Relaxed structures: CuAu(101) on N-ended Ta2N(−12−11) (ε-Fe2N structure)

The metal film is strained to fit the substrate, and the learned potential PET-MAD placed it. DFT then relaxed the substrate's upper half and the film's two nearest planes, with the rest of the film rigid.

The strained film alone (16 Au and 16 Cu atoms), relaxed in r2SCAN+rVV10:
32
Lattice="1.4244 7.0747 0 -7.2167 0 0 0 0 27.5761" pbc="T T F"
Au -2.305 1.174 15.245
Au -0.145 2.945 15.244
Au -5.198 4.711 15.249
Au -3.044 6.482 15.247
Cu -7.017 0.324 15.346
Cu -4.857 2.09 15.343
Cu -2.7 3.851 15.342
Cu -0.546 5.632 15.351
Cu -0.911 1.685 17.493
Cu -5.97 3.451 17.492
Au -1.28 4.342 17.544
Cu -3.807 5.22 17.495
Cu -1.645 6.989 17.49
Au -5.599 0.799 17.554
Au -3.437 2.567 17.556
Au 0.885 6.104 17.557
Au -1.735 0.485 19.751
Cu -4.263 1.369 19.751
Au 0.426 2.254 19.751
Cu -2.102 3.138 19.751
Au -4.631 4.022 19.751
Cu 0.058 4.907 19.751
Au -2.47 5.791 19.751
Cu -4.999 6.675 19.751
Au -5.034 0.108 21.968
Cu -0.346 0.992 21.967
Au -2.874 1.877 21.968
Cu -5.402 2.761 21.967
Au -0.714 3.645 21.968
Cu -3.242 4.53 21.967
Au -5.77 5.414 21.968
Cu -1.082 6.298 21.967

The substrate's slab alone (12 N and 24 Ta atoms), relaxed in r2SCAN+rVV10:
36
Lattice="1.4244 7.0747 0 -7.2167 0 0 0 0 27.5761" pbc="T T F"
N -0.21 1.796 5.5
N -4.072 6.513 5.501
Ta 0.049 3.865 5.649
Ta -1.993 6.359 5.649
Ta -5.259 1.602 5.676
Ta -2.342 1.981 5.88
Ta -4.311 4.387 5.88
Ta 1.061 6.776 5.95
N -0.458 5.533 6.813
Ta -0.057 1.908 7.843
Ta -1.964 4.3 7.81
Ta -3.933 6.641 7.844
N -2.204 2.166 7.97
N -4.104 4.486 7.971
Ta -2.381 0.018 8.198
Ta -4.323 2.368 8.208
Ta -6.243 4.736 8.197
N -5.792 1.166 9.18
Ta -1.997 2.312 10.129
Ta -3.92 4.66 10.129
Ta 1.393 7.049 10.199
N -2.152 0.176 10.375
N -6.044 4.93 10.375
Ta -4.29 0.447 10.511
Ta -6.2 2.781 10.511
Ta -0.96 5.122 10.54
N -2.482 3.876 11.488
Ta -3.983 2.647 12.395
Ta -1.989 0.345 12.538
Ta -5.846 5.056 12.537
Ta -0.924 3.037 12.612
Ta -2.998 5.569 12.612
N -4.13 0.566 12.834
Ta -6.307 0.745 12.796
N -6.052 2.914 12.833
N 0.907 6.651 13.644

The strained film alone (16 Au and 16 Cu atoms), relaxed in r2SCAN+rVV10:
32
Lattice="1.4244 7.0747 0 -7.2167 0 0 0 0 27.5761" pbc="T T F"
Au -1.557 0.652 15.379
Au -6.613 2.421 15.379
Au -4.453 4.189 15.379
Au -2.293 5.958 15.379
Cu -4.107 1.562 15.456
Cu -1.947 3.331 15.456
Cu 0.213 5.1 15.456
Cu -4.843 6.868 15.456
Cu -0.199 1.198 17.621
Cu -5.256 2.966 17.621
Cu -3.096 4.735 17.621
Cu -0.935 6.504 17.621
Au -4.889 0.314 17.677
Au -2.729 2.083 17.677
Au -0.568 3.852 17.677
Au -5.625 5.62 17.677
Au -1.072 0.062 19.878
Cu -3.6 0.946 19.878
Au -6.128 1.831 19.878
Cu -1.439 2.715 19.878
Au -3.968 3.599 19.878
Cu 0.721 4.484 19.878
Au -1.807 5.368 19.878
Cu -4.336 6.252 19.878
Cu -6.899 0.569 22.094
Au -2.211 1.454 22.094
Cu -4.739 2.338 22.094
Au -0.051 3.222 22.094
Cu -2.579 4.107 22.094
Au -5.107 4.991 22.094
Cu -0.419 5.875 22.094
Au -2.947 6.76 22.094
